Relaxed point defects in LiAlGeSiN4 (I-4)

Each is one defect in a periodic cell, named by the atoms that it adds and removes. Nearby atoms may have rearranged, and its site needn't be the most stable one. Unless it was free, the lattice is the bulk crystal's, which may come from another functional.

Mg in place of one Li atom (Al10Ge10Li9MgN40Si10, charge -1), loosely relaxed in r2SCAN:
80
Lattice="-4.3514 0 8.5468 -8.7028 4.3514 0 -6.5271 -6.5271 -4.2734" pbc="T T T"
N -12.094 -3.239 -3.091
N -13.966 -1.073 -3.121
Al -6.663 -4.368 -2.247
Al -10.917 -4.328 -2.097
Si -13.041 -2.151 -2.113
Si -8.735 -2.085 -2.107
Al -10.914 0.041 -2.14
N -5.477 -3.159 -1.181
N -14.152 -3.119 -1.157
N -3.28 -1.204 -1.173
N -9.8 1.219 -1.158
N -7.622 -5.548 -1.094
N -9.812 -3.093 -1.144
N -11.983 -1.16 -1.142
N -7.647 -1.137 -1.085
Li -13.071 -4.344 0.029
Li -8.684 -4.322 -0.018
Ge -15.233 -2.162 0.039
Ge -6.541 -2.177 -0.005
Ge -10.892 -2.128 0.011
Li -13.1 0 0.008
Li -8.718 0.041 0.041
Li -4.379 0.006 0.014
Ge -10.913 2.162 -0.005
Ge -6.506 2.174 0.026
N -9.838 -5.443 1.104
N -11.84 -3.238 1.134
N -7.495 -3.268 1.172
N -14.231 -1.111 1.206
N -9.914 -1.06 1.178
N -5.572 -1.09 1.171
N -11.877 1.083 1.155
N -7.497 1.105 1.188
N -3.323 1.076 1.221
N -9.921 3.222 1.161
Si -10.869 -4.373 2.039
Al -17.368 -2.174 2.116
Al -8.713 -2.177 2.131
Al -4.348 -2.153 2.145
Si -15.212 -0.004 2.137
Si -10.903 0.01 2.144
Si -2.163 0.096 2.094
Al -13.047 -2.242 2.212
Si -6.528 0.003 2.156
Al -8.71 2.172 2.168
N -11.956 -5.388 2.851
N -9.809 -3.405 3.09
N -16.292 -0.977 3.12
N -11.971 -0.958 3.123
N -7.637 -0.969 3.114
N -3.23 -0.975 3.101
N -14.14 0.98 3.113
N -9.818 0.981 3.119
N -14.043 -3.492 3.197
N -5.477 0.973 3.169
Li -6.533 -2.181 4.249
Mg -10.976 -6.408 4.297
Ge -8.674 -4.332 4.253
Li -15.175 -2.221 4.289
Li -10.891 -2.161 4.265
Ge -13.061 0.008 4.284
Ge -8.74 -0.002 4.272
Ge -4.321 -0.012 4.255
Li -10.861 2.191 4.294
Ge -12.827 -4.541 4.491
N -7.752 -3.224 5.422
N -9.702 -1.082 5.436
N -5.307 -1.137 5.389
N -12.073 1.092 5.444
N -7.769 1.076 5.41
N -12.101 -3.045 5.472
N -14.073 -1.021 5.452
N -9.633 3.239 5.482
Al -6.552 -0.032 6.302
Si -8.747 -2.175 6.413
Al -10.89 0.002 6.433
Si -13.058 2.168 6.4
Si -8.643 2.162 6.48
N -9.802 1.204 7.401
N -11.977 3.165 7.408

Mg in place of one Li atom (Al20Ge20Li19MgN80Si20, charge +1), relaxed in r2SCAN:
160
Lattice="8.7028 4.3514 -8.5468 4.3514 -8.7028 -8.5468 -4.3514 8.7028 -8.5468" pbc="T T T"
N 7.619 5.321 -22.537
Li 6.525 2.173 -21.363
Li 6.527 6.527 -21.367
N 5.322 1.087 -20.208
N 9.672 1.092 -20.212
N 7.731 3.262 -20.212
N 5.323 5.441 -20.209
Al 6.527 0.002 -19.227
Si 4.359 2.179 -19.235
Si 8.702 2.177 -19.232
Al 6.528 4.353 -19.23
Si 4.353 6.527 -19.231
Al 6.529 8.693 -19.234
N 9.786 -1.198 -18.259
N 3.27 1.205 -18.254
N 7.617 1.208 -18.254
N 5.438 3.148 -18.255
N 3.267 5.556 -18.254
N 7.619 5.556 -18.255
N 5.44 7.497 -18.255
Ge 6.528 -2.175 -17.092
Ge 10.851 -2.146 -17.085
Li 4.359 0.001 -17.092
Li 8.699 0.006 -17.093
Ge 2.205 2.204 -17.104
Ge 6.529 2.178 -17.094
Li 4.358 4.356 -17.094
Ge 6.53 6.526 -17.094
Li 4.354 8.696 -17.096
N 9.906 -3.266 -15.935
N 3.149 -1.085 -15.935
N 7.499 -1.085 -15.934
N 1.217 1.101 -15.931
N 5.558 1.088 -15.933
N 9.907 1.086 -15.933
N 3.154 3.269 -15.929
N 7.499 3.267 -15.933
N 1.206 5.437 -15.937
N 5.56 5.438 -15.933
N 3.147 7.618 -15.937
N 5.557 9.785 -15.934
N 3.136 11.954 -15.931
Al 4.36 -2.178 -14.952
Al 8.696 -2.173 -14.952
Si 6.528 0.002 -14.957
Al 4.363 2.177 -14.953
Al 8.702 2.176 -14.957
Si 2.178 4.36 -14.956
Si 6.529 4.352 -14.956
Al 4.354 6.528 -14.961
Si 2.175 8.695 -14.957
Si 10.859 -4.345 -14.938
Si 2.196 -0.006 -14.938
Al -0.002 2.207 -14.932
Al 4.355 10.848 -14.931
N 9.792 -5.326 -13.978
N 3.261 -3.38 -13.981
N 7.613 -3.382 -13.979
N 1.086 -0.969 -13.99
N 5.442 -0.969 -13.979
N 9.794 -0.972 -13.981
N 3.264 0.975 -13.978
N 7.614 0.971 -13.979
N 1.098 3.387 -13.975
N 5.444 3.383 -13.976
N 3.262 5.327 -13.982
N 7.614 5.324 -13.976
N 1.091 7.727 -13.983
N 5.439 7.733 -13.98
N 3.255 9.668 -13.975
Ge 4.354 -4.348 -12.824
Ge 8.699 -4.349 -12.817
Li 2.178 -2.176 -12.82
Li 6.528 -2.176 -12.821
Ge 0.001 0 -12.816
Ge 4.356 -0.002 -12.817
Ge 8.701 -0.004 -12.824
Li 2.179 2.178 -12.816
Li 6.528 2.175 -12.821
Ge 0.002 4.358 -12.815
Ge 4.346 4.353 -12.826
Li 2.177 6.527 -12.821
Li 6.525 6.53 -12.825
Ge 0.007 8.701 -12.826
Ge 4.35 8.697 -12.815
N 3.378 -5.44 -11.663
N 7.732 -5.442 -11.66
N 5.321 -3.261 -11.662
N 3.381 -1.089 -11.662
N 7.734 -1.09 -11.662
N 0.973 1.09 -11.665
N 5.324 1.091 -11.66
N 9.678 1.088 -11.663
N -0.968 3.26 -11.665
N 3.382 3.264 -11.662
N 7.734 3.266 -11.651
N 0.977 5.442 -11.659
N 5.317 5.449 -11.667
N -0.964 7.606 -11.667
N 3.376 7.613 -11.658
Si 4.358 -6.507 -10.703
Al 2.175 -4.341 -10.688
Al 6.531 -4.343 -10.69
Si 4.35 -2.175 -10.684
Al 2.176 -0.002 -10.684
Al 6.525 -0.008 -10.689
Si 0.002 2.175 -10.685
Si 4.345 2.173 -10.688
Si 8.697 2.156 -10.703
Al 2.177 4.35 -10.68
Al 6.497 4.349 -10.71
Si 0.009 6.526 -10.685
Si 4.343 6.529 -10.685
Al -2.144 8.706 -10.71
N 5.437 -5.554 -9.706
N 3.264 -3.145 -9.708
N 1.085 -1.205 -9.708
N 5.437 -1.205 -9.708
N 3.266 1.203 -9.708
N 7.619 1.203 -9.707
N 1.087 3.144 -9.708
N 5.434 3.147 -9.707
N -1.081 5.55 -9.713
N 3.267 5.557 -9.705
N 7.603 5.568 -9.71
N -3.25 7.487 -9.71
N 1.086 7.498 -9.705
Ge 6.499 2.147 -8.557
Li 4.351 -4.345 -8.549
Ge 2.174 -2.174 -8.547
Ge 6.528 -2.175 -8.549
Li 0.001 0 -8.547
Li 4.346 -0.005 -8.548
Ge 2.175 2.174 -8.547
Li 0.006 4.345 -8.547
Li 4.345 4.35 -8.546
Ge -2.147 6.498 -8.538
N 3.147 -5.433 -7.387
N 3.144 -1.086 -7.387
N 1.205 1.085 -7.386
N 5.55 1.082 -7.382
N -1.203 3.265 -7.387
N 3.145 3.264 -7.387
N 1.205 5.437 -7.387
Si 2.173 -4.344 -6.406
Al 4.35 -2.176 -6.415
Si 2.175 -0.001 -6.41
Al 0.002 2.175 -6.411
Al 4.341 2.175 -6.407
Si -2.172 4.344 -6.406
Si 2.176 4.35 -6.41
N 3.265 -3.381 -5.433
N 1.09 -0.972 -5.429
N 3.26 0.969 -5.429
N 1.09 3.381 -5.432
Li 2.18 -2.178 -4.279
Ge 0.001 0 -4.278
Li 2.176 2.177 -4.274
N 0.971 1.085 -3.104
Mg 0.001 0 -0.001

Mg in place of one Li atom (Al10Ge10Li9MgN40Si10, charge +1), relaxed in HSE06:
80
Lattice="-4.3514 0 8.5468 -8.7028 4.3514 0 -6.5271 -6.5271 -4.2734" pbc="T T T"
N -12.084 -3.264 -3.12
N -14.009 -1.073 -3.115
Al -10.878 -4.35 -2.128
Al -6.53 -4.32 -2.114
Si -13.033 -2.18 -2.125
Si -8.704 -2.171 -2.134
Al -10.873 -0.004 -2.141
N -7.612 -5.562 -1.171
N -14.145 -3.139 -1.176
N -9.79 -3.14 -1.158
N -5.434 -3.134 -1.152
N -11.965 -1.206 -1.158
N -7.614 -1.21 -1.158
N -3.265 -1.207 -1.159
N -9.788 1.21 -1.157
Li -8.699 -4.348 -0.002
Ge -15.225 -2.174 -0.008
Ge -10.874 -2.172 -0.002
Ge -6.526 -2.168 0.005
Li -13.056 -0.001 0.002
Li -8.699 -0.005 0
Li -4.352 -0.005 -0.002
Ge -6.499 2.149 0.005
Ge -10.904 2.151 -0.009
N -14.266 -1.088 1.15
N -9.914 -5.444 1.166
N -11.847 -3.261 1.15
N -7.491 -3.262 1.155
N -9.913 -1.087 1.156
N -5.557 -1.085 1.161
N -11.849 1.085 1.161
N -7.489 1.085 1.157
N -3.144 1.088 1.156
N -9.922 3.25 1.161
Si -10.872 -4.331 2.116
Al -17.376 -2.172 2.109
Al -13.057 -2.17 2.128
Al -8.699 -2.17 2.128
Al -4.357 -2.178 2.139
Si -15.225 0.004 2.129
Si -10.883 -0.008 2.137
Si -6.523 -0.005 2.141
Si -2.195 0.005 2.152
Al -8.699 2.145 2.158
N -11.98 -5.305 3.108
N -14.149 -3.382 3.103
N -9.792 -3.383 3.112
N -16.314 -0.965 3.11
N -11.97 -0.971 3.111
N -7.614 -0.966 3.115
N -3.266 -0.967 3.119
N -14.143 0.964 3.115
N -9.799 0.959 3.116
N -5.44 0.967 3.119
Ge -13.082 -4.324 4.279
Ge -8.676 -4.324 4.26
Li -15.228 -2.172 4.27
Li -10.88 -2.176 4.269
Li -6.522 -2.175 4.272
Ge -13.056 -0.007 4.267
Ge -8.709 -0.008 4.269
Ge -4.355 0.002 4.274
Li -10.881 2.168 4.269
Li -6.528 2.177 4.267
N -12.09 -3.262 5.43
N -7.731 -3.26 5.435
N -14.019 -1.088 5.43
N -9.668 -1.092 5.428
N -5.314 -1.084 5.441
N -12.088 1.082 5.426
N -7.741 1.089 5.418
N -9.666 3.259 5.415
Si -8.706 -2.173 6.409
Al -10.88 -0.009 6.403
Al -6.555 -0.003 6.383
Si -13.059 2.154 6.391
Si -8.704 2.174 6.397
N -9.786 1.205 7.376
N -11.952 3.131 7.382
Mg -4.352 0 8.544

Mg in place of one Li atom (Al10Ge10Li9MgN40Si10, charge -1), loosely relaxed in HSE06:
80
Lattice="-4.3514 0 8.5468 -8.7028 4.3514 0 -6.5271 -6.5271 -4.2734" pbc="T T T"
N -12.095 -3.245 -3.093
N -13.958 -1.072 -3.119
Al -6.657 -4.364 -2.246
Al -10.914 -4.33 -2.094
Si -13.038 -2.155 -2.113
Si -8.735 -2.08 -2.101
Al -10.914 0.041 -2.138
N -5.479 -3.152 -1.178
N -14.152 -3.118 -1.158
N -3.281 -1.207 -1.172
N -9.802 1.225 -1.153
N -7.621 -5.557 -1.103
N -9.811 -3.089 -1.143
N -11.981 -1.167 -1.141
N -7.643 -1.14 -1.081
Li -13.07 -4.347 0.03
Li -8.682 -4.324 -0.021
Ge -15.231 -2.164 0.034
Ge -6.539 -2.173 -0.003
Ge -10.89 -2.128 0.009
Li -13.099 0.002 0.005
Li -8.716 0.04 0.042
Li -4.373 0.012 0.018
Ge -10.916 2.164 -0.006
Ge -6.505 2.174 0.025
N -9.842 -5.446 1.1
N -11.835 -3.235 1.131
N -7.488 -3.265 1.169
N -14.239 -1.11 1.198
N -9.92 -1.063 1.176
N -5.575 -1.091 1.174
N -11.873 1.086 1.154
N -7.492 1.107 1.186
N -3.302 1.079 1.226
N -9.93 3.224 1.161
Si -10.867 -4.372 2.037
Al -17.367 -2.173 2.115
Al -8.713 -2.177 2.13
Al -4.35 -2.157 2.147
Si -15.213 -0.005 2.137
Si -10.904 0.01 2.143
Si -2.173 0.077 2.108
Al -13.047 -2.238 2.204
Si -6.53 0.003 2.157
Al -8.71 2.171 2.168
N -11.955 -5.382 2.85
N -9.806 -3.41 3.09
N -16.296 -0.97 3.121
N -11.974 -0.955 3.124
N -7.641 -0.964 3.116
N -3.237 -0.973 3.108
N -14.139 0.974 3.116
N -9.817 0.976 3.12
N -14.047 -3.488 3.191
N -5.474 0.965 3.17
Li -6.533 -2.181 4.249
Mg -10.973 -6.409 4.293
Ge -8.676 -4.332 4.253
Li -15.173 -2.221 4.29
Li -10.895 -2.162 4.268
Ge -13.06 0.009 4.284
Ge -8.741 -0.002 4.271
Ge -4.327 -0.014 4.261
Li -10.865 2.189 4.294
Ge -12.838 -4.524 4.481
N -7.757 -3.228 5.42
N -9.697 -1.081 5.436
N -5.304 -1.138 5.39
N -12.079 1.088 5.445
N -7.775 1.074 5.41
N -12.11 -3.049 5.474
N -14.067 -1.018 5.451
N -9.631 3.244 5.474
Al -6.551 -0.032 6.305
Si -8.747 -2.175 6.413
Al -10.888 0.002 6.435
Si -13.059 2.166 6.402
Si -8.646 2.166 6.473
N -9.8 1.211 7.402
N -11.973 3.158 7.407

Mg in place of one Li atom (Al10Ge10Li9MgN40Si10, atomic moments summing to 0.2 μB), loosely relaxed in HSE06:
80
Lattice="-4.3514 0 8.5468 -8.7028 4.3514 0 -6.5271 -6.5271 -4.2734" pbc="T T T"
N -12.083 -3.26 -3.122
N -14.007 -1.072 -3.118
Al -10.878 -4.349 -2.128
Al -6.533 -4.321 -2.118
Si -13.032 -2.18 -2.125
Si -8.703 -2.169 -2.135
Al -10.875 -0.002 -2.142
N -7.612 -5.559 -1.167
N -14.141 -3.139 -1.171
N -9.786 -3.14 -1.156
N -5.432 -3.136 -1.154
N -11.965 -1.202 -1.156
N -7.615 -1.207 -1.158
N -3.269 -1.207 -1.157
N -9.786 1.208 -1.155
Li -13.048 -4.349 -0.007
Li -8.697 -4.345 0
Ge -15.226 -2.173 -0.009
Ge -10.876 -2.172 -0.004
Ge -6.527 -2.17 -0.001
Li -13.053 -0.003 0.002
Li -8.699 -0.004 -0.001
Li -4.353 -0.007 -0.001
Ge -10.903 2.152 -0.012
Ge -6.496 2.15 0.004
N -11.85 -3.26 1.148
N -14.264 -1.087 1.149
N -9.915 -5.443 1.162
N -7.492 -3.262 1.152
N -9.913 -1.087 1.154
N -5.557 -1.086 1.155
N -11.851 1.084 1.159
N -7.489 1.084 1.153
N -3.146 1.088 1.152
N -9.923 3.25 1.16
Si -10.875 -4.33 2.118
Al -17.376 -2.171 2.11
Al -13.055 -2.171 2.132
Al -8.696 -2.17 2.131
Al -4.356 -2.176 2.139
Si -15.225 0.004 2.129
Si -10.882 -0.008 2.135
Si -6.521 -0.004 2.138
Si -2.192 0.008 2.15
Al -8.698 2.147 2.158
N -11.979 -5.307 3.11
N -14.152 -3.38 3.107
N -9.792 -3.38 3.113
N -16.311 -0.965 3.113
N -11.966 -0.971 3.115
N -7.609 -0.966 3.115
N -3.261 -0.966 3.12
N -14.142 0.965 3.116
N -9.798 0.959 3.117
N -5.439 0.969 3.119
Ge -13.078 -4.324 4.277
Ge -8.674 -4.322 4.258
Li -15.231 -2.173 4.267
Li -10.884 -2.178 4.259
Li -6.523 -2.175 4.265
Ge -13.055 -0.006 4.267
Ge -8.706 -0.009 4.267
Ge -4.355 0.001 4.272
Li -10.88 2.169 4.267
N -12.09 -3.256 5.423
N -7.73 -3.255 5.431
N -14.022 -1.087 5.428
N -9.671 -1.091 5.424
N -5.317 -1.085 5.434
N -12.087 1.085 5.423
N -7.741 1.09 5.415
N -9.666 3.259 5.413
Si -8.706 -2.172 6.407
Al -10.88 -0.008 6.403
Al -6.553 -0.007 6.385
Si -13.06 2.158 6.392
Si -8.704 2.174 6.398
N -9.782 1.202 7.38
N -11.951 3.13 7.383
Mg -4.351 -0.001 8.543
